Relaxed structures from a DFT study of an O vacancy near the interface of amorphous SiO2 on amorphous InGaZnO4 (model 2)

They can include metastable forms and reference structures, such as a clean host or a free molecule. Learned potentials proposed many of the starting structures, and made any amorphous part.

A periodic cell (Ga20In20O149Si35Zn20, charge +1, net moment 1 μB), relaxed in r2SCAN:
244
Lattice="11 0 0 0 11 0 0 0 26.7144" pbc="T T T"
O 6.923 1.343 0.078
O 1.256 6.962 0.139
Zn 8.921 1.124 0.168
In 0.016 9.1 0.238
O 3.599 9.064 0.238
Zn 10.658 3.355 0.528
O 7.206 3.837 0.539
Zn 5.793 0.049 0.806
O 6.682 6.824 0.766
O 6.774 9.415 0.892
O 9.624 10.546 0.964
Ga 2.558 10.515 1.116
Zn 2.305 2.559 1.633
Zn 0.13 6.035 1.567
Zn 2.763 7.681 1.553
O 9.445 2.382 1.723
O 3.962 6.193 1.7
O 4.219 0.134 1.781
O 0.902 4.073 1.899
O 9.188 5.488 1.895
O 1.481 9.183 1.87
O 10.105 8.106 2.017
O 1.543 0.85 2.07
Zn 10.492 0.793 2.426
In 8.393 9.407 2.358
In 7.973 3.555 2.643
In 5.695 6.81 2.629
O 3.367 3.26 2.999
O 1.409 6.72 2.983
In 2.903 5.251 3.241
O 6.612 2.172 3.404
Ga 0.409 8.252 3.414
O 4.103 8.526 3.416
Ga 4.703 10.261 3.394
O 7.517 7.763 3.469
O 6.938 5.224 3.575
Ga 8.758 6.241 3.613
O 9.011 10.981 3.562
O 6.513 10.335 3.669
Zn 4.762 2.372 3.923
In 0.252 3.562 3.858
Zn 1.893 0.54 4.051
O 0.282 1.564 4.285
O 9.363 4.274 4.33
O 3.805 0.515 4.42
O 4.519 6.147 4.42
Ga 7.359 0.846 4.463
O 10.151 7.116 4.565
O 0.935 9.592 4.665
O 1.662 4.659 5.066
Zn 7.001 8.81 5.133
Zn 10.03 0.168 5.21
Ga 5.903 5.096 5.212
Ga 4.052 7.813 5.188
O 4.693 3.622 5.518
O 8.659 1.515 5.645
O 5.161 9.162 5.882
Ga 2.916 3.679 6.105
O 8.442 9.686 6.079
O 6.205 1.01 6.189
In 0.143 6.276 6.247
O 6.506 6.765 6.185
O 2.558 1.87 6.396
In 9.111 3.382 6.423
O 7.127 4.266 6.362
In 4.269 0.214 6.485
Ga 1.027 9.635 6.544
O 3.604 7.093 6.843
O 0.024 0.143 6.897
Zn 6.192 2.753 7.22
O 9.477 5.386 7.173
O 2.701 9.9 7.178
Zn 7.892 0.501 7.315
Ga 7.67 5.881 7.335
Ga 0.977 1.634 7.381
O 0.003 3.189 7.379
O 10.918 8.388 7.448
Zn 5.428 7.834 7.456
Ga 9.058 8.9 7.598
O 2.958 4.282 7.827
O 8.086 2.359 8.117
O 1.042 6.126 8.249
Ga 2.959 6.117 8.28
O 8.189 7.48 8.357
O 4.431 0.659 8.556
Zn 3.371 2.614 8.811
O 8.367 10.199 8.769
O 5.424 3.111 8.948
Zn 0.138 4.483 8.868
O 5.376 8.789 9.028
O 1.7 1.532 9.071
O 7.197 5.281 9.056
In 3.513 9.792 9.14
Ga 0.659 7.882 9.259
O 2.563 7.822 9.516
O 4.251 5.926 9.663
Ga 8.59 2.748 9.824
Ga 8.72 6.206 9.803
Ga 5.636 4.698 9.878
O 0.496 9.658 10.007
O 9.964 1.554 10.141
Zn 9.794 10.619 10.059
O 9.481 4.425 10.184
O 10.307 7.143 10.234
In 7 8.956 10.287
In 5.27 1.388 10.394
Ga 0.695 2.006 10.507
O 3.716 2.743 10.79
O 1.019 3.857 10.771
O 3.473 10.662 11.033
O 7.336 2.178 11.086
Ga 3.727 7.136 11.077
O 7.874 7.141 11.168
O 6.072 10.659 11.273
O 8.696 9.76 11.518
Ga 2.717 3.956 11.627
O 5.884 4.782 11.71
In 1.564 10.151 11.729
O 5.322 7.918 11.83
Zn 10.537 4.689 11.944
O 0.917 1.144 12.091
O 3.018 5.72 12.162
O 2.72 8.302 12.231
In 9.642 7.973 12.252
In 7.581 0.411 12.453
Zn 6.899 3.427 12.639
In 4.396 9.692 12.717
O 10.792 6.332 12.83
In 6.679 6.44 12.754
Zn 1.479 7.083 13.123
O 0.31 9.087 13.272
O 2.541 3.47 13.391
O 6.162 1.884 13.473
O 8.066 4.76 13.511
O 10.322 3.491 13.603
O 8.986 0.738 13.82
O 8.164 7.585 13.828
O 2.448 10.509 13.78
In 0.927 2.128 13.891
O 5.628 10.511 14.142
In 3.462 5.102 14.228
O 5.268 6.247 14.384
Si 1.141 9.876 14.465
Si 9.149 4.122 14.569
Si 5.604 1.021 14.739
O 0.169 0.092 14.971
O 2.171 6.532 15.032
Si 9.525 10.998 15.118
O 4.141 1.545 15.214
O 8.976 9.506 15.312
O 8.277 3.041 15.407
Si 8.166 8.122 15.354
O 4.024 8.259 15.61
O 1.63 2.489 15.726
Si 5.293 7.255 15.693
O 1.431 8.935 15.738
O 9.823 5.035 15.75
O 6.597 8.166 15.787
O 6.591 1.159 16.03
Si 2.515 7.782 16.028
Si 3.154 2.419 16.132
O 3.859 3.995 16.134
O 9.19 0.802 16.468
Si 7.98 1.866 16.469
O 8.858 7.259 16.515
O 5.087 6.228 16.932
Si 9.373 5.849 17.085
Si 4.645 4.749 17.4
O 2.526 7.502 17.605
O 3.164 1.933 17.661
O 5.908 3.877 17.811
O 8.205 5.082 17.902
O 7.981 2.426 17.981
O 10.526 6.166 18.178
O 0.758 0.756 18.462
Si 7.382 3.826 18.487
O 3.644 4.827 18.64
Si 2.041 1.745 18.803
Si 2.567 7.909 19.171
O 1.423 3.163 19.27
O 9.899 9.745 19.349
O 2.968 9.45 19.429
Si 10.88 0.034 19.634
Si 10.856 6.528 19.73
O 1.131 7.511 19.774
O 2.932 1.062 19.98
O 3.654 7.046 19.982
O 7.327 3.819 20.095
Si 3.803 5.456 20.133
O 9.926 1.103 20.421
O 0.134 5.123 20.51
O 9.716 7.395 20.51
Si 2.597 10.583 20.538
Si 1.28 3.981 20.658
O 5.26 5.252 20.729
Si 9.334 8.96 20.698
O 1.001 10.522 20.705
O 2.667 4.743 21.026
O 7.751 9.004 21.106
Si 6.49 4.43 21.337
O 1.015 2.863 21.8
Si 9.424 0.564 21.874
O 9.874 9.957 21.928
O 7.809 0.487 22.049
O 3.293 10.402 21.959
O 7.414 5.452 22.154
O 5.862 3.252 22.251
Si 7.313 9.951 22.378
O 5.728 9.796 22.502
O 10.065 1.528 22.997
Si 4.432 10.556 23.07
Si 0.5 2.26 23.192
O 4.868 1.076 23.395
O 9.637 4.923 23.411
O 8.874 7.338 23.434
Si 8.274 5.821 23.46
Si 5.291 2.613 23.599
O 7.941 9.661 23.869
O 1.416 1.181 24.011
O 3.928 3.334 24.178
O 0.536 3.473 24.258
O 0.915 6.021 24.42
O 3.878 9.877 24.428
Si 10.787 4.864 24.517
Si 8.949 8.553 24.5
O 6.433 2.805 24.747
O 7.451 5.552 24.797
O 3.137 7.345 24.997
O 10.39 9 25.005
O 5.595 8.261 25.465
Si 4.008 8.638 25.452
Si 1.197 1.189 25.628
Si 2.028 6.314 25.564
Si 3.439 3.458 25.709
O 8.229 8.013 25.911
O 2.74 4.884 25.976
O 10.749 1.72 26.133
O 10.182 4.851 26.053
O 2.347 2.301 26.244
O 1.542 10.742 26.255
Si 6.32 2.818 26.364
Si 6.745 8.16 26.57
O 4.721 3.085 26.673
In 8.225 5.589 26.672

A periodic cell (Ga20In20O149Si35Zn20, charge +2), relaxed in r2SCAN:
244
Lattice="11 0 0 0 11 0 0 0 26.7144" pbc="T T T"
O 6.957 1.338 0.096
O 1.282 6.965 0.139
Zn 8.956 1.101 0.204
In 0.061 9.087 0.247
O 3.594 9.043 0.272
Zn 10.643 3.361 0.508
O 7.229 3.825 0.535
Zn 5.821 0.045 0.807
O 6.668 6.822 0.817
O 6.798 9.41 0.939
O 9.67 10.524 0.995
Ga 2.564 10.515 1.172
Zn 0.128 6.053 1.536
Zn 2.316 2.603 1.568
Zn 2.777 7.649 1.563
O 4.254 0.11 1.799
O 9.498 2.381 1.77
O 3.972 6.138 1.764
O 0.925 4.098 1.864
O 9.19 5.462 1.913
O 1.487 9.174 1.899
O 10.126 8.053 2.028
O 1.602 0.89 2.107
Zn 10.567 0.753 2.438
In 8.433 9.357 2.368
In 7.955 3.532 2.618
In 5.692 6.784 2.696
O 1.439 6.703 2.969
O 3.24 3.144 3.148
In 2.889 5.215 3.281
O 6.658 2.099 3.394
Ga 0.416 8.206 3.432
Ga 4.717 10.219 3.388
O 7.568 7.697 3.514
O 4.13 8.486 3.482
O 6.884 5.169 3.577
O 9.035 10.939 3.563
Ga 8.799 6.177 3.656
O 6.523 10.268 3.731
In 0.169 3.591 3.761
Zn 4.835 2.357 3.909
Zn 2.113 1.09 4.106
O 0.288 1.62 4.273
O 9.305 4.252 4.314
O 3.918 0.511 4.444
Ga 7.425 0.786 4.476
O 4.468 6.107 4.524
O 10.244 6.985 4.591
O 0.769 9.491 4.723
O 1.567 4.635 5.06
Zn 6.973 8.786 5.104
Zn 10.149 0.093 5.159
Ga 5.892 5.025 5.226
Ga 3.917 7.763 5.262
O 4.687 3.568 5.501
O 8.743 1.435 5.654
Ga 2.894 3.679 6.049
O 5.128 8.995 6.002
O 8.397 9.622 6.096
O 6.273 0.951 6.195
O 6.466 6.636 6.231
O 2.502 1.871 6.262
O 7.166 4.169 6.321
In 0.336 6.265 6.257
In 9.161 3.318 6.405
O 2.615 7.114 6.439
In 4.344 0.162 6.49
Ga 1.071 9.571 6.542
O 0.058 0.09 6.904
O 9.551 5.354 7.094
Zn 6.244 2.682 7.238
O 2.724 9.949 7.173
Zn 7.975 0.451 7.316
Ga 7.741 5.762 7.282
Ga 0.992 1.592 7.36
O 0.02 3.145 7.391
O 10.93 8.339 7.443
Zn 5.935 7.94 7.539
Ga 9.088 8.853 7.59
O 3.01 4.374 7.725
O 8.111 2.322 8.12
Ga 2.88 6.212 8.188
O 0.982 6.069 8.327
O 8.103 7.45 8.256
O 4.473 0.658 8.533
Zn 3.372 2.736 8.799
O 8.403 10.141 8.777
O 5.401 3.132 8.904
Zn 0.069 4.447 8.87
O 1.761 1.583 9.034
O 7.223 5.233 9.015
O 5.394 8.799 9.055
In 3.523 9.814 9.127
Ga 0.632 7.885 9.252
O 2.553 7.842 9.398
O 4.264 6 9.534
Ga 8.595 2.733 9.829
Ga 5.619 4.731 9.819
Ga 8.671 6.212 9.795
O 0.499 9.665 9.997
O 9.989 1.552 10.122
Zn 9.787 10.615 10.083
O 9.463 4.429 10.184
O 10.21 7.224 10.175
In 5.246 1.41 10.38
In 6.976 8.995 10.379
Ga 0.725 2.002 10.48
O 3.727 2.802 10.766
O 1.009 3.852 10.76
Ga 3.753 7.137 11.024
O 3.469 10.69 11.009
O 7.32 2.185 11.073
O 7.84 7.151 11.154
O 6.048 10.7 11.291
Ga 2.695 3.975 11.623
O 5.88 4.821 11.645
O 8.674 9.784 11.552
In 1.561 10.162 11.716
O 5.323 7.946 11.826
Zn 10.524 4.678 11.936
O 0.945 1.16 12.075
O 3.05 5.734 12.12
O 2.714 8.308 12.131
In 9.63 7.985 12.247
In 7.541 0.442 12.499
Zn 6.868 3.455 12.598
O 10.813 6.351 12.744
In 4.376 9.711 12.718
In 6.67 6.443 12.758
Zn 1.495 7.101 13.084
O 0.322 9.079 13.256
O 2.509 3.499 13.381
O 6.135 1.935 13.478
O 8.044 4.772 13.482
O 10.302 3.517 13.591
O 9.011 0.782 13.791
O 8.169 7.581 13.817
O 2.463 10.476 13.759
In 0.896 2.149 13.881
O 5.643 10.55 14.114
In 3.448 5.108 14.232
O 5.255 6.248 14.37
Si 1.143 9.873 14.454
Si 9.123 4.144 14.557
Si 5.59 1.053 14.741
O 0.173 0.099 14.937
O 2.162 6.56 14.995
Si 9.526 0.024 15.093
O 4.119 1.548 15.215
Si 8.164 8.14 15.34
O 8.95 9.538 15.259
O 8.261 3.059 15.388
O 4.019 8.265 15.592
O 1.61 2.494 15.712
O 9.792 5.072 15.726
Si 5.286 7.255 15.685
O 1.426 8.949 15.736
O 6.592 8.164 15.762
O 6.586 1.179 16.023
Si 2.51 7.792 16.018
Si 3.129 2.421 16.137
O 3.834 3.999 16.133
O 9.191 0.825 16.442
Si 7.978 1.887 16.461
O 8.874 7.306 16.508
O 5.072 6.226 16.917
Si 9.354 5.878 17.075
Si 4.63 4.749 17.4
O 2.526 7.5 17.591
O 3.135 1.93 17.661
O 5.894 3.873 17.798
O 8.164 5.117 17.864
O 7.991 2.455 17.966
O 10.5 6.162 18.181
O 0.744 0.749 18.486
Si 7.371 3.849 18.47
O 3.638 4.825 18.645
Si 2.03 1.735 18.821
Si 2.559 7.904 19.163
O 1.417 3.153 19.292
O 2.956 9.445 19.425
O 9.889 9.742 19.379
Si 10.873 0.027 19.664
Si 10.845 6.523 19.732
O 1.122 7.503 19.757
O 2.931 1.05 19.989
O 3.648 7.044 19.975
O 7.33 3.851 20.078
Si 3.796 5.456 20.139
O 9.924 1.096 20.458
O 0.125 5.12 20.513
O 9.714 7.388 20.528
Si 2.597 10.57 20.547
Si 1.272 3.982 20.672
O 5.25 5.251 20.744
Si 9.332 8.951 20.727
O 1.001 10.514 20.728
O 2.659 4.747 21.034
O 7.752 8.989 21.148
Si 6.493 4.436 21.332
O 1.008 2.877 21.829
Si 9.426 0.552 21.91
O 9.876 9.945 21.962
O 3.3 10.376 21.966
O 7.811 0.474 22.096
O 5.888 3.241 22.244
O 7.413 5.451 22.166
Si 7.317 9.937 22.419
O 5.732 9.778 22.549
O 10.071 1.515 23.033
Si 4.429 10.547 23.084
Si 0.499 2.26 23.215
O 4.858 1.075 23.386
O 9.634 4.912 23.431
Si 8.268 5.807 23.476
O 8.875 7.321 23.472
Si 5.31 2.601 23.585
O 7.943 9.645 23.915
O 1.429 1.183 24.03
O 3.958 3.344 24.173
O 0.529 3.465 24.296
O 0.93 6.014 24.424
Si 10.791 4.868 24.528
Si 8.949 8.534 24.535
O 3.879 9.893 24.462
O 6.449 2.774 24.744
O 7.442 5.531 24.814
O 3.155 7.352 25.001
O 10.393 8.978 25.038
O 5.603 8.28 25.507
Si 4.012 8.647 25.476
Si 1.219 1.186 25.644
Si 2.049 6.315 25.556
Si 3.47 3.468 25.698
O 2.772 4.892 25.979
O 8.231 7.986 25.954
O 10.19 4.881 26.072
O 10.772 1.709 26.166
O 2.372 2.315 26.244
O 1.57 10.75 26.293
Si 6.344 2.804 26.356
Si 6.746 8.154 26.613
O 4.744 3.082 26.678
In 8.219 5.605 26.684

A periodic cell (Ga20In20O149Si35Zn20), relaxed in r2SCAN:
244
Lattice="11 0 0 0 11 0 0 0 26.7144" pbc="T T T"
In 8.411 5.746 0.047
In 10.995 9 0.011
O 3.497 9.015 0.127
Zn 9.054 1.106 0.218
O 7.017 1.399 0.164
O 7.258 3.906 0.498
Zn 10.761 3.477 0.575
O 6.723 6.884 0.698
O 6.837 9.462 0.915
O 9.777 10.495 0.989
Ga 2.577 10.486 1.089
Zn 6 0.185 1.188
Zn 2.648 7.524 1.207
O 9.754 7.753 1.23
Zn 2.416 2.483 1.698
O 3.938 6.237 1.687
O 9.598 2.355 1.787
O 1.453 9.143 1.809
O 4.261 10.914 1.84
O 1.062 3.992 1.969
O 9.077 5.267 2.025
O 1.675 0.794 2.173
Zn 10.699 6.516 2.343
In 8.52 9.146 2.255
Zn 10.579 0.644 2.44
In 7.922 3.373 2.528
In 5.735 6.59 2.531
O 3.728 3.313 2.743
O 1.483 6.793 3.01
In 2.851 5.147 3.14
O 6.625 1.898 3.26
O 7.413 7.599 3.425
Ga 4.561 10.197 3.533
O 8.935 10.74 3.532
O 6.769 4.996 3.59
Ga 1.564 8.56 3.579
In 0.08 3.457 3.733
O 6.369 10.156 3.744
Ga 8.476 5.93 3.754
Zn 4.839 2.343 3.928
O 3.44 8.723 3.876
O 0.155 1.472 4.243
Zn 1.923 0.759 4.316
O 9.187 4.024 4.338
O 9.964 6.817 4.275
Ga 7.363 0.631 4.426
O 4.486 6.203 4.398
O 3.858 0.595 4.503
O 1.694 4.374 4.833
O 0.922 9.778 4.795
Zn 6.995 8.651 5.117
Zn 10.015 10.981 5.188
Ga 5.782 5.069 5.279
Ga 3.948 7.706 5.411
O 4.629 3.563 5.518
O 8.626 1.336 5.628
In 0.264 6.467 5.965
O 5.16 9.039 5.951
Ga 2.828 3.543 6.051
O 8.437 9.537 6.088
O 6.192 0.942 6.241
O 6.576 6.693 6.163
O 2.389 1.736 6.307
In 9.046 3.263 6.363
O 7.068 4.202 6.381
In 4.309 0.083 6.54
Ga 1.014 9.61 6.69
O 10.947 0.088 6.977
O 3.815 6.869 7.04
O 9.535 5.351 7.068
O 2.733 9.78 7.231
Zn 7.884 0.424 7.317
Zn 6.169 2.68 7.266
O 10.906 3.108 7.343
Ga 7.726 5.787 7.331
Ga 0.889 1.586 7.437
Zn 5.565 7.751 7.543
O 10.899 8.406 7.609
Ga 9.055 8.842 7.651
O 2.859 4.143 7.775
O 8.069 2.309 8.116
Ga 2.92 5.937 8.346
O 8.165 7.408 8.358
O 4.372 0.648 8.593
Zn 10.889 4.627 8.556
O 1.091 6.114 8.552
O 8.356 10.161 8.798
Zn 3.328 2.58 8.862
O 5.392 3.079 8.979
O 5.428 8.816 9.046
O 1.65 1.526 9.107
O 7.162 5.251 9.074
In 3.537 9.759 9.217
Ga 0.673 7.836 9.369
O 2.593 7.896 9.674
Ga 8.582 2.76 9.809
O 4.154 5.82 9.763
Ga 5.606 4.666 9.916
Ga 8.661 6.223 9.85
O 9.476 4.447 10.137
O 0.497 9.645 10.095
Zn 9.816 10.61 10.053
O 9.934 1.554 10.174
O 10.223 7.202 10.303
In 6.997 8.996 10.349
In 5.228 1.372 10.448
Ga 0.659 2.042 10.551
O 3.703 2.745 10.83
O 1.021 3.824 10.935
O 7.33 2.217 11.092
Ga 3.668 7.141 11.14
O 3.497 10.678 11.105
O 7.818 7.166 11.204
O 6.087 10.684 11.335
O 8.702 9.791 11.55
Ga 2.72 3.959 11.695
O 5.86 4.787 11.749
In 1.571 10.164 11.789
Zn 10.573 4.744 11.91
O 5.279 7.924 11.864
O 0.886 1.139 12.125
O 2.974 5.736 12.24
In 9.623 8 12.288
In 7.64 0.477 12.436
O 2.71 8.323 12.363
Zn 6.887 3.441 12.664
In 6.645 6.455 12.787
In 4.385 9.693 12.796
O 10.759 6.353 12.877
Zn 1.434 7.116 13.209
O 0.287 9.104 13.348
O 6.179 1.873 13.486
O 2.614 3.455 13.465
O 8.046 4.784 13.527
O 10.316 3.519 13.609
O 2.423 10.554 13.844
O 8.993 0.789 13.857
In 0.93 2.165 13.897
O 8.128 7.621 13.857
O 5.594 10.514 14.225
In 3.451 5.142 14.274
O 5.262 6.277 14.437
Si 1.123 9.906 14.526
Si 9.147 4.151 14.568
Si 5.603 1.038 14.764
O 0.153 0.117 15.038
O 2.15 6.552 15.1
Si 9.512 0.039 15.156
O 4.146 1.592 15.22
O 8.933 9.557 15.336
O 8.276 3.082 15.428
Si 8.149 8.161 15.381
O 1.617 2.518 15.747
O 9.823 5.073 15.741
Si 5.285 7.283 15.745
O 4.013 8.282 15.658
O 6.591 8.187 15.85
O 1.427 8.967 15.801
O 6.58 1.209 16.061
Si 3.149 2.458 16.13
Si 2.504 7.807 16.081
O 3.858 4.032 16.165
O 9.17 0.841 16.507
Si 7.971 1.915 16.495
O 8.882 7.306 16.524
O 5.076 6.259 16.985
Si 9.384 5.885 17.076
Si 4.631 4.778 17.44
O 3.168 1.969 17.659
O 2.528 7.511 17.655
O 5.9 3.922 17.864
O 8.203 5.135 17.894
O 7.976 2.483 18.004
O 10.556 6.171 18.156
O 0.746 0.783 18.391
Si 7.388 3.888 18.51
O 3.617 4.848 18.669
Si 2.016 1.776 18.767
O 1.388 3.188 19.243
Si 2.557 7.915 19.221
O 9.873 9.765 19.235
Si 10.846 0.055 19.543
O 2.97 9.454 19.463
Si 10.84 6.537 19.716
O 1.112 7.524 19.806
O 2.888 1.085 19.951
O 3.629 7.045 20.045
O 7.365 3.911 20.118
Si 3.774 5.451 20.172
O 9.898 1.129 20.325
O 9.663 7.415 20.423
O 0.101 5.132 20.502
Si 2.544 10.616 20.52
Si 1.239 3.977 20.648
Si 9.278 8.982 20.576
O 0.946 10.531 20.627
O 5.228 5.228 20.763
O 7.683 9.047 20.926
O 2.626 4.73 21.042
Si 6.49 4.451 21.369
Si 9.372 0.581 21.768
O 0.971 2.832 21.76
O 9.803 9.97 21.811
O 7.749 0.53 21.869
O 3.178 10.49 21.971
O 5.907 3.222 22.238
O 7.343 5.481 22.24
Si 7.223 10.001 22.188
O 5.632 9.849 22.286
O 10.021 1.498 22.924
Si 4.394 10.589 23.003
Si 0.454 2.228 23.159
O 8.833 7.397 23.344
O 4.889 1.077 23.37
O 9.635 4.977 23.374
Si 8.277 5.873 23.494
Si 5.338 2.6 23.597
O 7.827 9.717 23.675
O 1.374 1.171 23.999
O 3.986 3.348 24.157
O 0.482 3.447 24.204
O 0.965 5.972 24.257
Si 8.868 8.667 24.349
O 3.874 9.886 24.352
Si 10.793 4.866 24.471
O 6.497 2.76 24.733
O 3.241 7.313 24.798
O 10.306 9.187 24.797
O 7.567 5.622 24.893
Si 2.078 6.335 25.374
Si 4.005 8.64 25.359
O 5.59 8.336 25.454
Si 1.217 1.227 25.627
Si 3.486 3.482 25.688
O 8.168 8.188 25.761
O 2.774 4.92 25.9
O 10.25 4.875 26.018
O 10.797 1.792 26.167
O 2.4 2.316 26.209
O 1.541 10.775 26.26
Si 6.392 2.845 26.353
Si 6.757 8.255 26.537
O 4.785 3.118 26.63
O 1.307 7.112 26.572

A periodic cell (Ga20In20O149Si35Zn20, charge +2), relaxed in r2SCAN:
244
Lattice="11 0 0 0 11 0 0 0 26.7144" pbc="T T T"
In 8.429 5.717 0.064
In 0.047 9.008 0.05
O 3.601 9.065 0.143
Zn 9.095 1.136 0.223
O 7.061 1.416 0.183
O 7.301 3.903 0.541
Zn 10.782 3.52 0.595
O 6.765 6.865 0.755
O 6.865 9.431 0.949
Zn 5.986 0.129 1.01
O 9.816 10.53 1.007
Ga 2.632 10.546 1.064
Zn 2.77 7.571 1.189
O 9.88 7.826 1.396
Zn 2.383 2.572 1.656
O 4.305 0.008 1.82
O 9.647 2.406 1.839
O 3.982 6.256 1.764
O 1.555 9.179 1.787
O 1.055 4.113 2.021
O 9.13 5.314 2.102
O 1.714 0.843 2.174
In 8.566 9.191 2.275
Zn 10.632 0.679 2.429
Zn 10.782 6.51 2.429
In 7.938 3.383 2.571
In 5.804 6.59 2.591
O 3.5 3.288 2.994
In 2.838 5.229 3.224
O 1.523 6.863 3.166
O 6.635 1.951 3.353
O 7.531 7.572 3.518
Ga 1.643 8.656 3.541
Ga 4.588 10.258 3.488
O 8.938 10.785 3.549
O 6.801 5.004 3.634
In 0.048 3.493 3.73
O 6.372 10.15 3.801
Ga 8.576 5.906 3.861
O 3.501 8.791 3.909
Zn 4.855 2.375 3.964
Zn 2.024 0.978 4.263
O 0.205 1.509 4.252
O 9.173 3.999 4.399
O 4.496 6.214 4.443
O 3.895 0.612 4.524
Ga 7.381 0.65 4.468
O 10.135 6.65 4.523
O 0.848 9.663 4.813
O 1.493 4.567 5.041
Zn 6.978 8.691 5.076
Zn 10.076 10.992 5.157
Ga 5.771 5.007 5.283
Ga 3.932 7.713 5.439
O 4.569 3.586 5.545
O 8.679 1.304 5.672
Ga 2.776 3.64 6.085
O 5.171 8.945 6.081
O 8.39 9.518 6.093
O 6.231 0.902 6.236
In 0.251 6.148 6.235
O 2.368 1.828 6.278
O 6.404 6.558 6.276
In 9.072 3.209 6.434
O 7.07 4.097 6.352
In 4.343 0.077 6.54
O 2.647 6.973 6.524
Ga 1.028 9.598 6.667
O 10.956 0.061 6.979
O 9.472 5.275 7.134
O 2.724 9.857 7.219
Zn 7.929 0.374 7.335
Zn 6.187 2.614 7.294
Ga 7.667 5.662 7.323
Ga 0.899 1.564 7.422
O 10.931 3.105 7.433
O 10.901 8.287 7.435
Zn 5.997 7.916 7.608
Ga 9.053 8.782 7.611
O 2.903 4.275 7.788
O 8.056 2.253 8.153
Ga 2.826 6.12 8.244
O 0.913 6.023 8.328
O 8.034 7.393 8.264
O 4.414 0.617 8.575
Zn 3.321 2.651 8.835
O 8.363 10.076 8.788
Zn 10.992 4.417 8.892
O 5.352 3.075 8.955
O 1.697 1.516 9.079
O 7.162 5.179 9.066
O 5.356 8.748 9.112
In 3.494 9.753 9.185
Ga 0.592 7.822 9.265
O 2.505 7.776 9.448
O 4.207 5.932 9.583
Ga 8.613 6.167 9.822
Ga 8.549 2.69 9.856
Ga 5.561 4.671 9.873
O 0.47 9.616 10.005
Zn 9.754 10.569 10.082
O 9.941 1.508 10.154
O 9.41 4.39 10.217
O 10.143 7.2 10.17
In 5.192 1.365 10.435
In 6.924 8.961 10.444
Ga 0.673 1.971 10.523
O 3.671 2.758 10.804
O 0.963 3.82 10.788
O 7.279 2.154 11.102
Ga 3.71 7.103 11.06
O 3.439 10.655 11.053
O 7.797 7.115 11.182
O 6.013 10.669 11.343
O 8.643 9.757 11.569
Ga 2.649 3.947 11.65
O 5.829 4.782 11.696
In 1.52 10.13 11.737
O 5.281 7.913 11.867
Zn 10.483 4.643 11.965
O 0.904 1.125 12.113
O 3.002 5.707 12.151
O 2.677 8.283 12.169
In 9.596 7.96 12.262
In 7.525 0.421 12.523
Zn 6.847 3.426 12.631
O 10.783 6.331 12.74
In 6.639 6.409 12.792
In 4.33 9.675 12.782
Zn 1.458 7.074 13.12
O 0.281 9.062 13.279
O 2.479 3.476 13.409
O 6.125 1.901 13.503
O 8.028 4.747 13.497
O 10.279 3.486 13.615
O 8.988 0.777 13.817
O 8.141 7.563 13.834
O 2.425 10.457 13.788
In 0.876 2.122 13.919
O 5.607 10.526 14.159
In 3.424 5.091 14.251
O 5.231 6.229 14.396
Si 1.104 9.853 14.48
Si 9.105 4.125 14.579
Si 5.569 1.034 14.771
O 0.144 0.085 14.97
O 2.132 6.538 15.018
Si 9.495 0.017 15.12
O 4.098 1.55 15.215
O 8.917 9.531 15.269
O 8.241 3.054 15.427
Si 8.137 8.131 15.354
O 3.988 8.255 15.575
O 1.601 2.5 15.741
O 9.787 5.072 15.72
Si 5.26 7.253 15.697
O 6.564 8.163 15.77
O 1.388 8.922 15.756
Si 2.486 7.778 16.032
O 6.557 1.177 16.057
Si 3.126 2.433 16.146
O 3.84 4.006 16.144
O 9.158 0.813 16.471
Si 7.95 1.882 16.5
O 8.851 7.297 16.517
O 5.054 6.24 16.94
Si 9.366 5.878 17.075
Si 4.632 4.757 17.419
O 2.534 7.5 17.604
O 3.16 1.958 17.67
O 5.91 3.9 17.812
O 8.2 5.107 17.885
O 7.97 2.45 18.005
O 10.539 6.177 18.146
O 0.75 0.786 18.424
Si 7.381 3.862 18.5
O 3.646 4.825 18.667
Si 2.024 1.771 18.801
Si 2.571 7.915 19.175
O 1.409 3.189 19.267
O 9.878 9.78 19.278
O 2.977 9.457 19.423
Si 10.866 0.055 19.586
Si 10.849 6.544 19.706
O 1.13 7.52 19.762
O 2.907 1.077 19.973
O 3.657 7.054 19.985
O 7.344 3.901 20.106
Si 3.797 5.465 20.16
O 9.938 1.135 20.387
O 9.694 7.422 20.445
O 0.111 5.142 20.495
Si 2.573 10.595 20.516
Si 9.309 8.986 20.622
O 0.977 10.512 20.649
Si 1.258 4.003 20.657
O 5.242 5.255 20.782
O 2.641 4.767 21.038
O 7.721 9.045 20.997
Si 6.501 4.462 21.37
Si 9.421 0.582 21.829
O 0.997 2.88 21.796
O 9.844 9.967 21.865
O 7.801 0.532 21.96
O 3.228 10.448 21.96
O 7.383 5.47 22.244
O 5.921 3.242 22.258
O 5.687 9.858 22.348
Si 7.276 9.999 22.258
O 10.077 1.505 22.982
Si 4.426 10.599 23.005
Si 0.496 2.264 23.186
O 4.878 1.101 23.376
O 9.661 4.965 23.414
O 8.867 7.376 23.395
Si 8.296 5.855 23.513
Si 5.352 2.614 23.607
O 7.867 9.697 23.756
O 1.434 1.217 24.029
O 4.015 3.373 24.197
O 0.524 3.47 24.259
O 0.99 6.003 24.309
Si 8.918 8.641 24.398
O 3.925 9.905 24.373
Si 10.826 4.888 24.5
O 6.505 2.763 24.76
O 3.281 7.332 24.843
O 10.356 9.163 24.849
O 7.575 5.599 24.914
Si 2.114 6.358 25.413
Si 4.071 8.657 25.363
O 5.653 8.319 25.471
Si 1.255 1.265 25.645
Si 3.529 3.518 25.722
O 8.246 8.137 25.837
O 2.814 4.949 25.953
O 10.28 4.912 26.057
O 10.843 1.825 26.222
O 2.434 2.356 26.265
O 1.582 10.807 26.266
Si 6.422 2.862 26.372
O 1.368 7.131 26.635
Si 6.806 8.219 26.563
O 4.819 3.15 26.689
